Relaxed structures: P-62m TaN(11-20) on R3c LiNbO3(11-20)

3 cells of TaN(11-20) on 2 of LiNbO3(11-20), with [0001] along [1-100]; the film is strained by +2.4% and +1.6% in the plane and −1.4% along its normal. The learned potential PET-MAD placed the film on the substrate, for up to three pairs of terminations. DFT then relaxed up to 6 Å on each side of the interface, with the rest of the substrate held and the rest of the film rigid, and the same atoms of each slab alone.

The interface (32 Li, 45 N, 32 Nb, 96 O and 45 Ta atoms), relaxed in r2SCAN+rVV10:
250
Lattice="-4.7779 7.4553 0 -6.1627 -7.4553 0 0 0 46.08" pbc="T T F"
O -6.888 -0.925 7.04
O -1.418 -0.925 7.04
O -8.473 2.185 7.166
O -3.003 2.185 7.166
O -5.581 -3.343 7.272
O -4.889 4.113 7.272
Li -8.106 -3.662 7.807
Li -8.11 0.301 7.781
Li -2.639 0.301 7.781
Li -7.414 3.794 7.807
Nb -5.508 -1.526 7.953
Nb -4.816 5.929 7.953
Nb -5.24 -5.134 8.08
O -10.21 0.363 8.111
O -4.74 0.363 8.111
Nb -4.548 2.321 8.08
O -8.927 -2.017 8.802
O -3.457 -2.017 8.802
O -7.115 -4.772 9.012
O -6.423 2.683 9.012
O -4.457 -4.657 9.705
O -6.179 -1.837 9.65
O -3.764 2.798 9.705
O -5.487 5.618 9.65
O -7.661 0.341 9.836
O -2.19 0.341 9.836
Nb -8.133 -1.637 10.439
Nb -2.662 -1.637 10.439
Nb -7.544 2.082 10.519
Nb -2.074 2.082 10.519
Li -5.904 -3.63 10.598
Li -5.211 3.826 10.598
Li -5.6 -0.095 10.673
Li -0.13 -0.095 10.673
O -7.93 -3.354 11.18
O -7.237 4.102 11.18
O -6.49 -5.724 11.448
O -5.798 1.732 11.448
O -9.518 -0.951 11.489
O -4.047 -0.951 11.489
O -6.732 -0.993 12.096
O -1.261 -0.993 12.096
O -8.508 1.812 12.173
O -3.038 1.812 12.173
O -5.181 -3.381 12.426
O -4.489 4.075 12.426
Nb -5.615 -5.351 13.09
Li -8.548 -3.725 13.09
Nb -5.268 -1.624 13.09
Li -8.202 0.002 13.09
Li -2.732 0.002 13.09
Nb -4.922 2.104 13.09
Li -7.856 3.73 13.09
Nb -4.576 5.832 13.09
O -10.306 0.347 13.754
O -4.835 0.347 13.754
O -8.842 -1.937 13.993
O -3.372 -1.937 13.993
O -7.073 -4.697 14.08
O -6.381 2.758 14.08
O -4.338 -4.697 14.656
O -6.107 -1.937 14.744
O -3.646 2.758 14.656
O -5.414 5.518 14.744
O -7.571 0.347 14.983
O -2.1 0.347 14.983
Li -5.813 -3.725 15.646
Nb -8.004 -1.624 15.646
Nb -2.533 -1.624 15.646
Li -10.937 0.002 15.646
Li -5.467 0.002 15.646
Nb -7.657 2.104 15.646
Nb -2.187 2.104 15.646
Li -5.12 3.73 15.646
O -7.917 -3.381 16.31
O -7.224 4.075 16.31
O -6.453 -5.665 16.549
O -5.761 1.791 16.549
O -9.462 -0.969 16.636
O -3.992 -0.969 16.636
O -6.727 -0.969 17.212
O -1.257 -0.969 17.212
O -8.496 1.791 17.3
O -3.025 1.791 17.3
O -5.181 -3.381 17.539
O -4.489 4.075 17.539
Nb -5.615 -5.351 18.203
Li -8.548 -3.725 18.203
Nb -5.268 -1.624 18.203
Li -8.202 0.002 18.203
Li -2.732 0.002 18.203
Nb -4.922 2.104 18.203
Li -7.856 3.73 18.203
Nb -4.576 5.832 18.203
O -10.306 0.347 18.866
O -4.835 0.347 18.866
O -8.842 -1.937 19.105
O -3.372 -1.937 19.105
O -7.073 -4.697 19.193
O -6.381 2.758 19.193
O -4.338 -4.697 19.769
O -3.646 2.758 19.769
O -6.107 -1.937 19.856
O -5.414 5.518 19.856
O -7.571 0.347 20.095
O -2.1 0.347 20.095
Li -5.813 -3.725 20.759
Nb -8.004 -1.624 20.759
Nb -2.533 -1.624 20.759
Li -10.937 0.002 20.759
Li -5.467 0.002 20.759
Nb -7.657 2.104 20.759
Nb -2.187 2.104 20.759
Li -5.12 3.73 20.759
O -7.917 -3.381 21.422
O -7.224 4.075 21.422
O -6.465 -5.679 21.655
O -5.773 1.823 21.7
O -9.472 -0.972 21.752
O -3.989 -0.968 21.759
O -6.722 -0.983 22.314
O -1.268 -0.968 22.338
O -8.49 1.803 22.412
O -3.055 1.798 22.4
O -5.196 -3.401 22.647
O -4.519 4.105 22.661
Nb -5.645 -5.349 23.323
Nb -5.248 -1.642 23.294
Li -8.211 0.01 23.263
Li -2.758 0.028 23.268
Li -7.854 3.709 23.319
Nb -4.575 5.853 23.322
Nb -4.897 2.122 23.355
Li -2.398 3.709 23.36
O -10.302 0.34 23.975
O -4.843 0.349 23.952
O -3.419 -2.013 24.248
O -8.843 -1.934 24.207
O -7.093 -4.734 24.29
O -6.343 2.833 24.422
O -3.64 2.773 24.842
O -4.369 -4.754 24.926
O -6.076 -1.908 24.973
O -5.418 5.571 25.028
O -2.213 0.315 25.139
O -7.513 0.36 25.09
Li -5.522 -0.075 25.741
Nb -7.943 -1.592 25.82
Nb -2.48 -1.497 25.831
Nb -7.617 2.064 25.827
Li -5.026 3.737 25.846
Li -5.725 -3.69 25.888
Li -10.769 0.087 25.887
Nb -2.206 2.078 25.97
O -7.929 -3.378 26.486
O -6.695 -5.825 26.795
O -9.301 -0.76 26.759
O -7.29 4.11 26.779
O -4.063 -0.879 26.869
O -5.803 1.64 26.897
N -6.668 -0.781 27.637
N -3.203 1.516 27.627
N -1.652 -1.057 27.734
N -8.234 1.809 27.707
N -5.04 -3.219 27.79
N -4.833 3.946 27.823
Ta -4.967 0.368 28.379
Ta -3.417 -2.169 28.493
Ta -6.46 2.885 28.486
Ta -8.353 -0.066 28.694
N -10.414 0.355 28.709
Ta -1.507 0.793 28.726
Ta -5.147 -5.001 28.759
N -7.269 -4.51 28.844
Ta -6.664 -2.511 28.754
N -8.794 -2.188 28.81
Ta -3.209 3.274 28.807
Ta -4.774 5.734 28.775
N -7.231 -1.054 30.292
N -1.08 -0.652 30.323
N -8.807 1.385 30.295
N -2.653 1.78 30.3
N -5.608 -3.612 30.356
N -4.273 4.345 30.372
N -4.946 0.361 30.532
N -3.363 -2.124 30.597
N -6.523 2.853 30.593
Ta -7.198 -4.676 31.168
Ta -3.791 -4.161 31.249
Ta -8.846 -2.044 31.168
Ta -5.4 -1.671 31.233
Ta -2.915 -0.094 31.237
Ta -10.409 0.364 31.162
Ta -6.978 0.82 31.227
Ta -4.495 2.394 31.235
Ta -6.099 4.888 31.259
N -4.868 -3.077 32.809
N -1.838 -1.166 32.809
N -6.461 -0.592 32.809
N -3.43 1.319 32.809
N -8.053 1.893 32.809
N -5.023 3.804 32.809
N -7.23 -4.609 33.258
N -8.823 -2.124 33.258
N -10.415 0.361 33.258
Ta -5.143 -5.021 33.801
Ta -6.736 -2.536 33.801
Ta -3.354 -2.121 33.791
Ta -8.328 -0.051 33.801
Ta -4.947 0.364 33.791
Ta -1.566 0.777 33.799
Ta -6.539 2.849 33.791
Ta -3.159 3.262 33.799
Ta -4.752 5.747 33.799
N -5.727 -3.645 35.392
N -7.32 -1.16 35.392
N -0.97 -0.596 35.391
N -8.912 1.325 35.392
N -2.563 1.889 35.391
N -4.155 4.374 35.391
N -3.347 -2.119 35.783
N -4.939 0.366 35.783
N -6.532 2.851 35.783
Ta -3.829 -4.18 36.335
Ta -5.422 -1.695 36.335
Ta -2.87 -0.058 36.344
Ta -7.014 0.79 36.335
Ta -4.462 2.427 36.344
Ta -6.055 4.912 36.344
Ta -7.228 -4.608 36.465
Ta -8.821 -2.123 36.465
Ta -10.413 0.362 36.465
N -4.725 -2.999 37.944
N -6.317 -0.514 37.944
N -7.91 1.972 37.944
N -1.964 -1.228 37.962
N -3.556 1.257 37.962
N -5.149 3.742 37.962
Ta -5.181 -5.042 38.648
Ta -6.773 -2.556 38.648
Ta -8.366 -0.071 38.648
Ta -1.488 0.832 38.615
Ta -3.081 3.317 38.615
Ta -4.673 5.802 38.615
N -7.21 -4.588 38.885
N -8.803 -2.103 38.885
N -10.395 0.382 38.885
Ta -3.349 -2.121 39.06
Ta -4.941 0.365 39.06
Ta -6.534 2.85 39.06

The strained slab of P-62m TaN(11-20) alone (45 N and 45 Ta atoms), relaxed in r2SCAN+rVV10:
90
Lattice="-4.7779 7.4553 0 -6.1627 -7.4553 0 0 0 25.6" pbc="T T F"
N -4.795 -3.069 7.17
N -1.773 -1.139 7.17
N -6.388 -0.584 7.17
N -3.366 1.346 7.17
N -7.98 1.901 7.17
N -4.958 3.831 7.17
N -7.162 -4.589 7.561
N -8.754 -2.104 7.561
N -10.347 0.381 7.561
Ta -5.042 -4.981 7.979
Ta -6.634 -2.496 7.979
Ta -3.284 -2.104 7.998
Ta -8.227 -0.01 7.979
Ta -4.877 0.381 7.998
Ta -1.528 0.773 7.979
Ta -6.469 2.866 7.998
Ta -3.12 3.259 7.979
Ta -4.713 5.744 7.979
N -5.638 -3.608 9.632
N -7.231 -1.123 9.632
N -0.93 -0.6 9.632
N -8.824 1.362 9.632
N -2.522 1.885 9.632
N -4.115 4.37 9.632
N -3.284 -2.104 10.049
N -4.877 0.381 10.049
N -6.47 2.866 10.049
Ta -7.161 -4.59 10.567
Ta -3.78 -4.168 10.601
Ta -8.754 -2.105 10.567
Ta -5.373 -1.683 10.601
Ta -2.788 -0.04 10.6
Ta -10.346 0.38 10.567
Ta -6.966 0.802 10.601
Ta -4.381 2.445 10.6
Ta -5.974 4.93 10.6
N -4.799 -3.059 12.169
N -1.769 -1.148 12.17
N -6.392 -0.574 12.169
N -3.361 1.337 12.17
N -7.984 1.911 12.169
N -4.954 3.822 12.17
N -7.161 -4.591 12.618
N -8.754 -2.106 12.618
N -10.347 0.379 12.618
Ta -5.074 -5.003 13.161
Ta -6.667 -2.518 13.161
Ta -3.285 -2.103 13.151
Ta -8.259 -0.033 13.161
Ta -4.878 0.382 13.151
Ta -1.497 0.795 13.16
Ta -6.47 2.867 13.151
Ta -3.09 3.28 13.16
Ta -4.683 5.765 13.16
N -5.658 -3.627 14.753
N -7.251 -1.142 14.753
N -0.901 -0.579 14.752
N -8.843 1.343 14.753
N -2.494 1.906 14.752
N -4.086 4.392 14.752
N -3.278 -2.101 15.143
N -4.87 0.384 15.143
N -6.463 2.869 15.143
Ta -3.76 -4.162 15.696
Ta -5.353 -1.677 15.696
Ta -2.801 -0.04 15.705
Ta -6.945 0.808 15.696
Ta -4.393 2.445 15.705
Ta -5.986 4.93 15.705
Ta -7.159 -4.591 15.826
Ta -8.752 -2.106 15.826
Ta -10.344 0.38 15.826
N -4.656 -2.981 17.304
N -1.895 -1.211 17.322
N -6.248 -0.496 17.304
N -3.487 1.274 17.322
N -7.841 1.989 17.304
N -5.08 3.76 17.322
Ta -5.112 -5.024 18.008
Ta -6.704 -2.539 18.008
Ta -8.297 -0.054 18.008
Ta -1.419 0.85 17.975
Ta -3.012 3.335 17.975
Ta -4.604 5.82 17.975
N -7.141 -4.57 18.245
N -8.734 -2.085 18.245
N -10.326 0.4 18.245
Ta -3.28 -2.103 18.421
Ta -4.872 0.382 18.421
Ta -6.465 2.867 18.421

The interface (32 Li, 45 N, 32 Nb, 96 O and 45 Ta atoms), relaxed in r2SCAN+rVV10:
250
Lattice="-4.7779 7.4553 0 -6.1627 -7.4553 0 0 0 46.08" pbc="T T F"
O -6.999 -5.288 6.719
O -6.306 2.167 6.719
O -6.818 -1.131 7.376
O -1.348 -1.131 7.376
O -4.98 -3.399 7.605
O -4.288 4.056 7.605
Nb -5.865 -5.178 8.013
Nb -5.172 2.277 8.013
O -10.072 0.359 8.209
O -4.601 0.359 8.209
Nb -5.367 -1.574 8.254
Li -8.159 -0.143 8.345
Li -2.688 -0.143 8.345
Nb -4.675 5.881 8.254
Li -3.173 -3.646 8.465
Li -2.48 3.81 8.465
O -8.807 -1.858 9.195
O -3.337 -1.858 9.195
O -7.074 -4.636 9.326
O -6.381 2.819 9.326
O -4.299 -4.791 9.783
O -3.607 2.665 9.783
O -6.063 -1.877 9.948
O -5.37 5.578 9.948
O -7.497 0.346 10.172
O -2.027 0.346 10.172
Li -5.8 -3.806 10.797
Nb -7.687 2.105 10.846
Nb -2.216 2.105 10.846
Li -5.108 3.649 10.797
Nb -8.019 -1.608 10.86
Nb -2.549 -1.608 10.86
Li -5.571 -0.018 11.008
Li -0.101 -0.018 11.008
O -7.939 -3.37 11.499
O -7.246 4.085 11.499
O -6.432 -5.655 11.756
O -9.468 -0.936 11.843
O -3.998 -0.936 11.843
O -5.74 1.8 11.756
O -6.721 -0.958 12.421
O -1.251 -0.958 12.421
O -8.493 1.79 12.507
O -3.023 1.79 12.507
O -5.181 -3.381 12.75
O -4.489 4.075 12.75
Nb -5.615 -5.351 13.413
Li -8.548 -3.725 13.413
Nb -5.268 -1.624 13.413
Li -8.202 0.002 13.413
Li -2.732 0.002 13.413
Nb -4.922 2.104 13.413
Li -7.856 3.73 13.413
Nb -4.576 5.832 13.413
O -10.306 0.347 14.077
O -4.835 0.347 14.077
O -8.842 -1.937 14.316
O -3.372 -1.937 14.316
O -7.073 -4.697 14.403
O -6.381 2.758 14.403
O -4.338 -4.697 14.98
O -3.646 2.758 14.98
O -6.107 -1.937 15.067
O -5.414 5.518 15.067
O -7.571 0.347 15.306
O -2.1 0.347 15.306
Li -5.813 -3.725 15.97
Nb -8.004 -1.624 15.97
Nb -2.533 -1.624 15.97
Li -10.937 0.002 15.97
Li -5.467 0.002 15.97
Nb -7.657 2.104 15.97
Nb -2.187 2.104 15.97
Li -5.12 3.73 15.97
O -7.917 -3.381 16.633
O -7.224 4.075 16.633
O -6.453 -5.665 16.872
O -5.761 1.791 16.872
O -9.462 -0.969 16.96
O -3.992 -0.969 16.96
O -6.727 -0.969 17.536
O -1.257 -0.969 17.536
O -8.496 1.791 17.623
O -3.025 1.791 17.623
O -5.181 -3.381 17.862
O -4.489 4.075 17.862
Nb -5.615 -5.351 18.526
Li -8.548 -3.725 18.526
Nb -5.268 -1.624 18.526
Li -8.202 0.002 18.526
Li -2.732 0.002 18.526
Nb -4.922 2.104 18.526
Li -7.856 3.73 18.526
Nb -4.576 5.832 18.526
O -10.306 0.347 19.189
O -4.835 0.347 19.189
O -8.842 -1.937 19.428
O -3.372 -1.937 19.428
O -7.073 -4.697 19.516
O -6.381 2.758 19.516
O -4.338 -4.697 20.092
O -3.646 2.758 20.092
O -6.107 -1.937 20.18
O -5.414 5.518 20.18
O -7.571 0.347 20.419
O -2.1 0.347 20.419
Li -5.813 -3.725 21.082
Nb -8.004 -1.624 21.082
Nb -2.533 -1.624 21.082
Li -10.937 0.002 21.082
Li -5.467 0.002 21.082
Nb -7.657 2.104 21.082
Nb -2.187 2.104 21.082
Li -5.12 3.73 21.082
O -7.917 -3.381 21.746
O -7.224 4.075 21.746
O -6.469 -5.661 22.032
O -5.77 1.796 21.99
O -4.011 -1.012 22.075
O -9.455 -0.936 22.057
O -1.242 -0.939 22.634
O -6.727 -1.001 22.691
O -3.06 1.752 22.681
O -8.478 1.84 22.759
O -4.584 4.095 22.916
O -5.183 -3.403 23.07
Li -2.738 0.029 23.549
Li -7.83 3.669 23.632
Nb -4.526 5.835 23.566
Nb -5.649 -5.33 23.674
Li -8.46 -3.752 23.71
Nb -5.267 -1.619 23.699
Li -8.19 0.079 23.66
Nb -4.947 2.107 23.665
O -4.812 0.318 24.291
O -10.188 0.366 24.277
O -3.343 -1.992 24.49
O -8.816 -1.934 24.553
O -6.434 2.602 24.692
O -7.041 -4.76 24.76
O -3.594 2.929 24.941
O -5.304 5.636 25.265
O -6.112 -1.987 25.38
O -2.093 0.391 25.405
O -4.31 -4.771 25.472
O -7.387 0.306 25.81
Li -6.214 -7.368 25.981
Nb -2.398 -1.557 26.048
Nb -7.953 -1.554 26.201
Li -4.953 3.785 26.186
Li -5.933 -3.96 26.256
Li -5.218 0.104 26.252
Nb -2.577 2.008 26.278
Nb -7.622 2.166 26.425
O -4.632 1.831 26.833
O -6.946 4.128 26.759
O -3.772 -0.85 27.028
O -8.104 -3.573 27.057
O -9.602 -1.071 27.167
O -6.611 -6.011 27.299
N -1.282 -0.977 28.034
N -8.815 1.251 28.01
N -4.426 4.078 28.149
N -5.661 -3.751 28.191
N -7.28 -1.35 28.154
N -2.733 1.561 28.225
N -6.762 2.491 28.548
Ta -10.528 0.152 28.711
Ta -7.243 -4.826 28.88
Ta -9.011 -2.405 28.852
N -5.147 0.057 28.888
Ta -4.585 2.159 28.911
N -3.537 -2.416 29.009
Ta -3.025 -0.359 29.009
Ta -6.157 4.646 28.967
Ta -5.615 -2.006 29.144
Ta -7.202 0.493 29.147
Ta -4.027 -4.457 29.17
N -1.928 -1.389 30.61
N -3.546 1.085 30.615
N -5.187 3.542 30.602
N -5.102 -3.412 30.747
N -6.699 -0.933 30.718
N -8.251 1.564 30.675
N -9.023 -2.423 30.946
N -10.586 0.074 30.876
N -7.405 -4.895 30.968
Ta -3.471 -2.422 31.514
Ta -5.127 0.126 31.525
Ta -5.364 -5.35 31.593
Ta -6.965 -2.862 31.609
Ta -8.555 -0.378 31.587
Ta -1.699 0.515 31.563
Ta -6.698 2.558 31.581
Ta -3.325 2.985 31.559
Ta -4.901 5.48 31.556
N -5.903 -3.948 33.153
N -7.496 -1.463 33.153
N -1.179 -0.89 33.153
N -9.089 1.022 33.153
N -2.771 1.596 33.153
N -4.364 4.081 33.153
N -3.541 -2.421 33.601
N -5.133 0.064 33.601
N -6.726 2.549 33.601
Ta -7.42 -4.903 34.134
Ta -4.04 -4.491 34.143
Ta -9.012 -2.418 34.134
Ta -5.632 -2.005 34.143
Ta -3.046 -0.348 34.144
Ta -10.605 0.067 34.134
Ta -7.225 0.48 34.143
Ta -4.639 2.137 34.144
Ta -6.231 4.622 34.144
N -5.036 -3.379 35.735
N -2.037 -1.457 35.736
N -6.629 -0.894 35.735
N -3.63 1.028 35.736
N -8.221 1.591 35.735
N -5.223 3.513 35.736
N -7.413 -4.901 36.127
N -9.005 -2.416 36.127
N -10.598 0.069 36.127
Ta -5.343 -5.326 36.688
Ta -6.936 -2.841 36.688
Ta -8.528 -0.355 36.688
Ta -1.732 0.493 36.679
Ta -3.325 2.978 36.679
Ta -4.917 5.463 36.679
Ta -3.539 -2.421 36.809
Ta -5.131 0.064 36.809
Ta -6.724 2.549 36.809
N -6.029 -4.011 38.305
N -7.622 -1.526 38.305
N -1.035 -0.811 38.287
N -9.215 0.959 38.305
N -2.628 1.674 38.287
N -4.221 4.159 38.287
Ta -3.961 -4.436 38.959
Ta -5.554 -1.951 38.959
Ta -3.084 -0.369 38.991
Ta -7.147 0.534 38.959
Ta -4.676 2.116 38.991
Ta -6.269 4.601 38.991
N -3.521 -2.4 39.228
N -5.113 0.085 39.228
N -6.706 2.57 39.228
Ta -7.415 -4.903 39.404
Ta -9.007 -2.418 39.404
Ta -10.6 0.067 39.404
